Relaxed structures: Pnma NiSi(001) on Pm-3m Ni3Si(110)

1 cell of NiSi(001) on 1 of Ni3Si(110), with [010] along [001]; the film is strained by +3.9% and −4.3% in the plane and −0.6% along its normal. The learned potential PET-MAD placed the film on the substrate, for up to three pairs of terminations. DFT then relaxed up to 6 Å on each side of the interface, with the rest of the substrate held and the rest of the film rigid, and the same atoms of each slab alone.

The interface (25 Ni and 15 Si atoms), relaxed in r2SCAN+rVV10:
40
Lattice="3.4579 0 0 0 4.8902 0 0 0 38.4" pbc="T T F"
Ni 1.73 4.085 6.815
Ni 0.001 2.481 7.794
Si 0.001 0.057 7.897
Ni 1.728 1.178 8.924
Ni 1.729 3.602 9.091
Si 0.002 2.437 10.234
Ni 3.457 0.012 10.256
Ni 1.729 1.244 11.436
Ni 1.729 3.684 11.485
Si 0 0 12.678
Ni 0 2.445 12.678
Ni 1.729 1.243 13.92
Ni 1.729 3.682 13.892
Ni 0 0.017 15.125
Si 0 2.419 15.125
Ni 1.729 3.575 16.291
Ni 1.729 1.167 16.472
Si 0 4.789 17.432
Ni 0 2.405 17.741
Ni 1.729 3.984 18.712
Si 1.729 1.718 19.035
Ni 0 0.435 19.791
Ni 0 2.847 20.377
Si 1.729 4.364 20.994
Si 3.458 1.267 21.967
Ni 1.729 2.756 22.538
Ni 1.728 0.316 23.192
Si 3.458 3.671 23.746
Si 1.728 1.939 24.744
Ni 3.457 0.421 25.297
Ni 0 2.865 25.953
Si 1.729 4.384 26.505
Si 0.001 1.233 27.503
Ni 1.731 2.745 28.041
Ni 1.729 0.321 28.702
Si 0.001 3.714 29.171
Si 1.728 1.957 30.31
Ni 0 0.5 30.711
Ni 3.457 2.975 31.347
Si 1.729 4.397 31.638

The strained slab of Pnma NiSi(001) alone (10 Ni and 10 Si atoms), relaxed in r2SCAN+rVV10:
20
Lattice="3.4579 0 0 0 4.8902 0 0 0 25.6" pbc="T T F"
Si 1.727 1.912 6.733
Ni 3.455 0.496 7.033
Ni 3.455 2.911 7.675
Si 1.727 4.386 8.089
Si 3.455 1.251 9.2
Ni 1.726 2.771 9.7
Ni 1.726 0.315 10.376
Si 3.455 3.678 10.907
Si 1.726 1.938 11.918
Ni 3.455 0.419 12.471
Ni 3.455 2.864 13.127
Si 1.726 4.383 13.679
Si 3.457 1.232 14.678
Ni 1.729 2.744 15.216
Ni 1.727 0.32 15.877
Si 3.457 3.713 16.346
Si 1.726 1.956 17.484
Ni 3.456 0.499 17.885
Ni 3.455 2.974 18.522
Si 1.726 4.395 18.813

The interface (25 Ni and 15 Si atoms), relaxed in r2SCAN+rVV10:
40
Lattice="3.4579 0 0 0 4.8902 0 0 0 38.4" pbc="T T F"
Ni 3.457 0.004 6.876
Si 0.001 2.448 6.974
Ni 1.729 1.234 7.984
Ni 1.728 3.662 7.984
Si 0.002 0.002 9.24
Ni 3.458 2.447 9.29
Ni 1.728 1.218 10.464
Ni 1.729 3.673 10.464
Ni 0 0 11.685
Si 0 2.445 11.685
Ni 1.728 1.194 12.934
Ni 1.728 3.639 12.871
Ni 3.457 2.429 14.131
Si 3.457 4.885 14.117
Ni 1.727 3.703 15.265
Ni 1.727 1.268 15.411
Ni 3.456 4.88 16.528
Si 3.456 2.373 16.629
Ni 1.727 3.599 17.618
Ni 1.727 1.15 17.915
Si 3.454 4.543 18.919
Ni 1.723 2.914 19.818
Ni 1.724 0.448 20.339
Si 3.452 1.946 20.86
Si 1.722 3.722 21.923
Ni 3.451 0.353 22.466
Ni 3.451 2.796 23.159
Si 1.722 1.277 23.666
Si 3.451 4.427 24.682
Ni 1.722 2.908 25.234
Ni 1.722 0.463 25.89
Si 3.451 1.981 26.442
Si 1.724 3.721 27.441
Ni 3.453 0.342 27.979
Ni 3.452 2.809 28.64
Si 1.723 1.312 29.109
Si 3.45 4.445 30.248
Ni 1.722 2.988 30.648
Ni 1.722 0.573 31.285
Si 3.451 1.994 31.576

The interface (25 Ni and 15 Si atoms), relaxed in r2SCAN+rVV10:
40
Lattice="3.4579 0 0 0 4.8902 0 0 0 38.4" pbc="T T F"
Ni 1.73 1.194 6.937
Ni 1.731 3.703 6.936
Si 0.003 0.003 7.994
Ni 0.001 2.448 8.076
Ni 1.729 1.224 9.297
Ni 1.73 3.669 9.298
Ni 0 0.001 10.49
Si 0.002 2.446 10.49
Ni 1.729 1.223 11.71
Ni 1.729 3.668 11.71
Si 0 0.006 12.911
Ni 0 2.448 12.941
Ni 1.729 3.691 14.141
Ni 1.729 1.244 14.171
Ni 0 0.031 15.371
Si 0 2.461 15.368
Ni 1.729 3.687 16.593
Ni 1.729 1.236 16.663
Si 0 4.824 17.712
Ni 3.458 2.507 17.824
Si 1.728 2.369 19.155
Ni 3.457 0.972 19.737
Ni 3.457 3.417 20.306
Si 1.728 0.04 20.841
Si 3.457 1.815 21.911
Ni 1.728 3.323 22.425
Ni 1.728 0.873 23.101
Si 3.457 4.238 23.634
Si 1.728 2.501 24.639
Ni 3.457 0.983 25.192
Ni 3.457 3.427 25.848
Si 1.728 0.056 26.4
Si 0.001 1.795 27.398
Ni 1.73 3.307 27.936
Ni 1.729 0.883 28.598
Si 0.001 4.276 29.066
Si 1.728 2.519 30.205
Ni 0 1.062 30.606
Ni 3.457 3.537 31.242
Si 1.728 0.068 31.534
